Relaxed structures from a DFT study of interstitial H near the interface of amorphous HfO2 on amorphous InGa3Zn2O8

They can include metastable forms and reference structures, such as a clean host or a free molecule. Learned potentials proposed many of the starting structures, and made any amorphous part.

A periodic cell (Ga30HHf40In10O160Zn20, net moment 1 μB), relaxed in HSE06:
261
Lattice="11 0 0 0 11 0 0 0 25.96" pbc="T T T"
O 6.24 8.413 0.02
Ga 0.851 4.853 0.166
O 0.632 1.35 0.409
Ga 1.784 9.376 0.57
O 4.492 5.755 0.741
O 4.28 10.995 0.671
O 10.261 5.855 0.935
O 0.448 8.124 0.862
O 3.415 8.467 0.914
Zn 4.759 1.896 1
In 9.752 2.446 1.115
O 7.711 9.97 1.291
Zn 7.291 0.854 1.693
O 1.808 5.522 1.652
O 7.168 5.855 1.706
Zn 7.059 7.973 1.778
In 9.776 9.803 1.83
O 1.04 10.384 1.967
O 6.211 2.628 2.146
Zn 5.687 4.585 2.078
Ga 4.485 9.78 2.097
Ga 1.4 1.298 2.156
O 3.147 2.035 2.198
Ga 0.495 6.78 2.258
O 0.584 3.033 2.408
O 8.989 7.784 2.359
O 9.341 0.858 2.478
Ga 8.879 5.628 2.538
In 3.45 6.77 2.453
O 8.902 3.739 2.558
Zn 2.6 3.854 2.703
O 5.201 8.083 2.864
O 5.767 0.056 2.979
O 1.71 7.853 3.141
O 4.208 4.918 3.374
O 10.582 5.804 3.543
O 3.337 10.171 3.488
Zn 7.54 2.889 3.616
Zn 4.042 1.016 3.715
Ga 1.504 9.656 3.737
Ga 0.14 4.079 3.893
O 10.278 9.64 3.98
O 1.16 0.759 4.096
O 8.179 6.053 4.306
In 10.074 0.79 4.507
In 9.025 7.966 4.501
Ga 6.732 10.654 4.466
O 1.875 4.289 4.57
Ga 5.42 7.882 4.715
O 7.071 8.89 4.689
O 8.013 0.961 4.946
O 3.46 6.907 4.887
O 10.235 2.966 5.042
O 6.597 3.575 5.098
Ga 3.44 5.063 5.163
O 3.673 1.971 5.286
Ga 7.206 5.202 5.56
O 1.592 9.296 5.589
O 5.886 6.447 5.721
O 5.85 0.243 5.97
In 1.891 1.266 6.026
Ga 2.743 8.027 6.133
Zn 5.055 2.92 6.173
O 4.554 8.698 6.341
O 9.709 7.908 6.458
O 10.787 0.33 6.566
Zn 10.996 9.326 6.692
Ga 7.425 1.108 6.76
Ga 10.431 3.407 6.808
O 4.058 4.542 6.838
Ga 4.721 10.386 7.105
O 1.033 2.646 7.328
O 7.934 5.196 7.278
O 10.528 5.152 7.299
O 3.009 0.014 7.385
Zn 5.641 7.24 7.418
O 6.306 2.329 7.574
O 9.073 2.339 7.579
Ga 9.113 6.618 7.623
O 2.034 7.424 7.713
O 8.285 10.774 7.786
Ga 9.89 0.66 8.196
O 7.387 7.653 8.234
Zn 0.917 5.892 8.286
O 5.76 10.403 8.602
In 7.673 3.619 8.681
O 0.401 9.804 8.667
Ga 4.195 4.679 8.775
Ga 7.429 9.424 8.845
O 4.532 6.668 8.896
Ga 2.186 10.35 8.899
Zn 1.767 2.666 9.03
Zn 5.459 1.55 9.183
O 3.76 2.886 9.156
O 10.186 6.902 9.22
Ga 2.836 7.397 9.45
O 6 4.65 9.561
O 2.362 5.467 9.606
O 3.44 9.185 9.575
O 1.941 0.785 9.976
O 9.895 1.002 10.028
Ga 10.714 8.694 10.017
O 7.164 2.075 10.097
O 8.935 9.335 10.115
In 6.312 6.652 10.189
O 8.849 4.178 10.445
O 6.408 8.843 10.474
O 1.33 7.829 10.607
Ga 9.546 5.878 10.689
Ga 4.847 9.896 10.664
O 4.816 0.714 10.769
O 1.117 3.159 10.77
Ga 8.302 0.961 11.009
Zn 0.47 0.449 11.135
In 3.306 2.005 11.208
O 8.138 6.881 11.175
Ga 1.84 4.813 11.422
Zn 7.247 3.49 11.574
O 3.536 4.024 11.698
O 10.958 5.328 11.708
Ga 7.935 8.841 11.66
O 0.081 9.599 11.848
O 5.098 6.667 11.879
In 10.289 3.15 12.046
O 7.674 10.713 12.194
O 4.492 9.377 12.372
O 8.379 2.116 12.499
Ga 4.73 5.054 12.541
Ga 1.134 8.033 12.498
O 0.004 1.291 12.826
O 2.107 6.32 12.825
O 2.826 0.965 12.934
O 6.229 4.115 12.995
Zn 5.669 8.078 13.178
O 1.289 3.733 13.342
H 8.079 6.078 13.427
O 10.604 7.417 13.434
O 7.571 8.324 13.362
Zn 10.402 10.403 13.476
Zn 3.441 10.228 13.629
O 9.732 4.171 13.844
Hf 0.247 5.528 13.89
Hf 7.42 0.796 14.092
Hf 1.573 1.956 14.106
O 2.114 8.613 14.059
O 4.301 5.238 14.384
Zn 8.858 7.393 14.492
O 5.735 2.018 14.724
Hf 3.183 6.922 14.715
O 8.933 10.682 14.719
O 4.928 7.931 14.967
Hf 5.729 4.003 15.068
O 0.536 10.774 15.07
O 8.478 2.119 15.345
O 6.133 10.61 15.275
O 1.664 5.679 15.374
O 3.041 2.438 15.508
O 3.304 10.572 15.532
O 7.325 5.023 15.633
O 10.085 5.924 15.643
O 0.415 2.178 15.766
Hf 9.146 4.064 15.836
Hf 9.951 0.832 16.107
Hf 4.607 0.97 16.12
O 7.967 7.889 16.144
Hf 1.578 9.442 16.163
Hf 6.173 8.843 16.429
O 2.723 7.671 16.605
O 0.012 8.091 16.728
O 5.401 3.934 17.054
O 10.963 4.093 17.078
Hf 0.682 6.182 17.092
Hf 1.834 2.97 17.164
O 10.105 10.365 17.499
O 5.949 1.189 17.619
O 5.497 7.164 17.556
O 8.451 4.254 17.747
Hf 9.139 8.472 17.738
Hf 6.85 5.591 17.826
O 9.537 1.819 17.884
O 3.5 1.853 17.892
O 4.946 9.688 17.921
O 7.49 9.669 17.904
O 2.159 10.074 17.902
O 2.178 4.811 18.018
Hf 3.693 8.059 18.442
O 1.059 1.753 18.566
O 8.245 6.826 18.685
Hf 5.273 2.812 18.817
Hf 10.065 3.63 18.923
O 10.76 5.744 18.928
O 1.667 7.494 18.998
Hf 6.406 10.914 19.212
Hf 10.076 0.401 19.25
Hf 2.676 0.478 19.321
O 6.102 4.721 19.451
O 10.136 8.415 19.548
O 3.841 6.419 19.667
O 6.912 2.074 19.809
Hf 1.781 5.604 19.928
O 4.627 0.919 19.989
O 3.271 9.398 20.095
O 8.361 10.788 20.108
O 0.778 10.765 20.178
O 0.743 3.877 20.333
O 8.878 4.51 20.305
O 4.188 3.428 20.445
O 9.887 2.055 20.453
Hf 9.458 6.496 20.456
Hf 0.964 8.753 20.511
O 6.135 9.738 20.922
O 2.369 1.575 21.138
Hf 4.728 5.315 21.193
Hf 7.568 3.273 21.28
O 0.405 6.78 21.278
O 8.051 7.681 21.329
Hf 0.569 2.261 21.532
O 2.655 5.594 21.753
Hf 8.091 9.626 21.8
Hf 4.372 9.047 21.874
O 10.258 9.459 21.933
Hf 4.206 2 22.009
O 6.621 4.917 22
O 5.274 7.179 22.013
O 2.276 8.436 22.144
O 6.213 2.154 22.518
O 9.12 5.736 22.52
O 4.244 10.961 22.539
O 8.687 2.798 22.907
O 4.225 3.965 22.908
Hf 7.215 6.691 22.96
O 0.485 3.447 23.128
Hf 1.624 6.77 23.077
O 0.421 0.925 23.244
O 7.122 8.736 23.455
O 8.656 10.742 23.484
Hf 10.648 10.144 23.736
Hf 9.676 4.333 23.826
O 3.164 1.706 24.027
O 0.344 8.212 23.985
O 4.243 8.922 24.023
Hf 7.093 2.229 24.415
O 3.082 6.355 24.417
O 0.287 5.79 24.498
O 5.767 5.976 24.476
Hf 3.926 10.86 24.571
O 6.084 0.326 24.716
Hf 1.27 2.162 24.682
Hf 4.128 4.489 24.784
O 8.406 6.739 24.766
O 8.014 3.995 24.981
O 1.922 10.321 24.981
Hf 7.484 9.932 25.127
O 5.413 3.022 25.415
Hf 10.176 7.362 25.39
Hf 4.603 7.46 25.368
O 10.659 3.495 25.525
O 2.315 3.82 25.468
O 9.592 9.429 25.488
Zn 7.218 5.526 25.798
O 8.215 1.37 25.903

A periodic cell (Ga30Hf40In10O160Zn20), relaxed in r2SCAN:
260
Lattice="11 0 0 0 11 0 0 0 25.96" pbc="T T T"
O 6.276 8.38 0.005
Ga 0.859 4.842 0.19
O 0.632 1.339 0.387
Ga 1.8 9.361 0.555
O 4.506 5.74 0.735
O 4.277 10.989 0.666
O 0.51 8.067 0.83
O 3.436 8.456 0.913
Zn 4.76 1.89 0.991
O 10.262 5.832 0.95
In 9.736 2.434 1.103
O 7.681 9.963 1.317
Zn 7.274 0.851 1.717
O 1.822 5.51 1.676
O 7.173 5.861 1.706
Zn 7.069 7.97 1.786
In 9.774 9.812 1.828
O 1.032 10.37 1.943
Ga 1.399 1.296 2.14
O 6.211 2.62 2.139
Zn 5.699 4.575 2.074
Ga 4.494 9.775 2.098
O 3.153 2.03 2.189
Ga 0.498 6.774 2.271
O 9.018 7.783 2.338
O 0.582 3.036 2.396
O 9.328 0.857 2.48
Ga 8.885 5.605 2.532
In 3.458 6.768 2.463
O 8.884 3.719 2.557
Zn 2.623 3.846 2.705
O 5.223 8.08 2.859
O 5.762 0.059 2.999
O 1.697 7.853 3.167
O 4.234 4.904 3.377
O 3.333 10.162 3.481
Zn 7.536 2.869 3.626
O 10.58 5.797 3.562
Zn 4.039 1.007 3.715
Ga 1.489 9.664 3.735
Ga 0.161 4.072 3.903
O 10.304 9.638 3.986
O 1.166 0.761 4.073
O 8.164 6.046 4.291
In 10.078 0.797 4.515
In 9.052 7.949 4.493
Ga 6.732 10.651 4.49
O 1.897 4.282 4.571
Ga 5.439 7.88 4.714
O 7.092 8.883 4.696
O 3.472 6.908 4.874
O 8.015 0.967 4.955
O 10.229 2.972 5.048
O 6.586 3.556 5.1
Ga 3.469 5.056 5.169
O 3.675 1.948 5.291
Ga 7.207 5.184 5.556
O 1.625 9.349 5.603
O 5.886 6.432 5.72
O 5.869 0.228 6.011
In 1.895 1.216 6.043
Ga 2.753 8.037 6.12
Zn 5.056 2.887 6.182
O 4.566 8.698 6.35
O 9.742 7.896 6.453
O 10.807 0.328 6.563
Zn 0.013 9.32 6.694
Ga 7.469 1.091 6.792
Ga 10.439 3.387 6.823
O 4.074 4.525 6.843
Ga 4.724 10.377 7.146
O 1.052 2.643 7.33
O 10.527 5.138 7.319
O 7.933 5.184 7.279
Zn 5.661 7.238 7.412
O 3.023 0.035 7.457
O 6.319 2.318 7.578
O 9.097 2.297 7.602
Ga 9.12 6.614 7.62
O 2.025 7.439 7.695
O 8.33 10.742 7.809
O 7.407 7.638 8.237
Ga 9.953 0.601 8.258
Zn 0.925 5.89 8.287
O 5.789 10.387 8.633
In 7.692 3.595 8.684
O 0.363 9.862 8.675
Ga 4.176 4.66 8.78
O 4.548 6.659 8.874
Ga 7.45 9.407 8.871
Ga 2.172 10.379 8.971
Zn 1.709 2.662 9.059
O 3.734 2.856 9.133
Zn 5.475 1.528 9.169
O 10.197 6.933 9.209
Ga 2.86 7.41 9.419
O 5.992 4.604 9.585
O 2.372 5.488 9.592
O 3.469 9.2 9.564
O 1.877 0.783 10.081
O 9.92 0.994 10.098
O 7.193 2.013 10.088
Ga 10.712 8.734 10.053
In 6.313 6.626 10.18
O 8.919 9.333 10.16
O 8.864 4.166 10.451
O 6.414 8.806 10.5
O 1.371 7.891 10.561
Ga 9.547 5.886 10.65
Ga 4.876 9.893 10.666
O 4.834 0.715 10.762
O 1.079 3.236 10.757
Ga 8.306 0.868 11.033
In 3.324 2.021 11.175
O 8.13 6.843 11.198
Zn 0.436 0.424 11.35
Ga 1.832 4.857 11.437
Zn 7.193 3.411 11.546
O 3.539 4.057 11.647
O 10.965 5.449 11.697
Ga 7.931 8.753 11.715
O 5.077 6.723 11.866
O 0.044 9.587 11.874
In 10.243 3.167 11.995
O 7.639 10.624 12.231
Ga 1.242 8.097 12.446
O 4.515 9.43 12.399
O 8.331 2.058 12.505
Ga 4.721 5.093 12.496
O 2.144 6.399 12.792
O 0.069 1.468 12.907
O 6.218 4.14 12.938
O 2.906 1.069 12.972
Zn 5.659 8.107 13.196
O 1.34 3.923 13.331
O 7.601 8.152 13.436
O 10.66 7.593 13.455
Zn 3.463 10.306 13.645
O 9.709 4.243 13.775
Hf 0.194 5.65 13.844
Zn 10.186 9.509 13.781
Hf 1.637 2.138 14.045
O 2.191 8.668 14.041
Hf 7.422 0.763 14.073
O 4.284 5.263 14.344
O 5.781 2.044 14.697
Hf 3.18 6.947 14.699
Zn 8.37 6.9 14.673
O 8.833 10.569 14.768
Hf 5.718 4.029 15.004
O 4.929 7.946 14.987
O 0.356 10.514 15.042
O 8.544 2.092 15.278
O 1.607 5.762 15.332
O 6.053 10.62 15.267
O 7.364 5.111 15.42
O 3.144 2.601 15.504
O 3.228 10.689 15.539
O 9.992 5.971 15.581
O 0.579 2.005 15.771
Hf 9.151 4.025 15.783
Hf 9.979 0.759 16.024
Hf 4.609 1.043 16.1
Hf 1.599 9.457 16.157
O 7.8 7.742 16.315
Hf 6.106 8.898 16.478
O 2.696 7.683 16.608
O 10.964 8.106 16.748
O 5.495 3.987 17.003
O 10.956 4.089 16.957
Hf 0.658 6.222 17.068
Hf 1.861 2.986 17.154
O 10.05 10.384 17.513
O 5.952 1.232 17.607
O 8.419 4.318 17.646
O 5.4 7.212 17.594
O 9.564 1.86 17.812
Hf 6.837 5.708 17.794
Hf 9.116 8.489 17.761
O 3.506 1.889 17.893
O 7.465 9.716 17.897
O 2.119 10.113 17.915
O 2.154 4.843 17.999
O 4.9 9.744 17.95
Hf 3.644 8.095 18.462
O 1.057 1.813 18.599
Hf 5.3 2.883 18.786
O 8.209 6.859 18.752
Hf 10.043 3.661 18.861
O 10.719 5.753 18.869
O 1.623 7.526 18.994
Hf 10.061 0.462 19.223
Hf 6.4 10.961 19.224
Hf 2.667 0.515 19.328
O 6.042 4.836 19.391
O 10.109 8.431 19.553
O 3.795 6.469 19.696
O 6.919 2.129 19.786
Hf 1.761 5.635 19.923
O 4.63 0.946 19.998
O 3.232 9.44 20.112
O 8.359 10.826 20.116
O 8.824 4.526 20.217
O 0.744 10.809 20.183
O 0.697 3.919 20.315
O 9.823 2.118 20.441
O 4.196 3.449 20.416
Hf 9.445 6.49 20.451
Hf 0.936 8.79 20.525
O 6.133 9.75 20.928
O 2.356 1.621 21.142
Hf 4.733 5.327 21.172
Hf 7.639 3.251 21.295
O 0.394 6.787 21.264
O 8.062 7.688 21.341
Hf 0.54 2.298 21.515
O 2.638 5.571 21.749
Hf 8.095 9.636 21.805
Hf 4.359 9.049 21.871
O 10.266 9.469 21.936
Hf 4.215 2.012 21.988
O 6.637 4.897 21.963
O 5.285 7.181 22.015
O 2.269 8.432 22.151
O 6.232 2.136 22.498
O 9.121 5.682 22.46
O 4.223 10.967 22.523
O 8.711 2.79 22.95
O 4.243 3.969 22.894
Hf 7.223 6.673 22.945
O 0.469 3.471 23.12
Hf 1.621 6.753 23.074
O 0.417 0.932 23.224
O 7.171 8.714 23.483
O 8.66 10.757 23.491
Hf 10.654 10.15 23.745
Hf 9.653 4.371 23.874
O 3.164 1.716 24.023
O 0.317 8.199 23.969
O 4.26 8.923 24.018
Hf 7.099 2.198 24.408
O 3.094 6.355 24.402
O 0.299 5.785 24.513
O 5.782 5.958 24.462
Hf 3.917 10.865 24.56
O 6.064 0.309 24.692
Hf 1.263 2.171 24.66
O 8.463 6.596 24.724
Hf 4.133 4.474 24.779
O 8.01 3.943 25.041
O 1.91 10.3 24.954
Hf 7.483 9.947 25.145
O 5.413 2.999 25.402
Hf 10.181 7.355 25.398
Hf 4.619 7.452 25.359
O 10.663 3.491 25.528
O 2.32 3.821 25.469
O 9.59 9.414 25.509
Zn 7.196 5.496 25.806
O 8.204 1.293 25.893
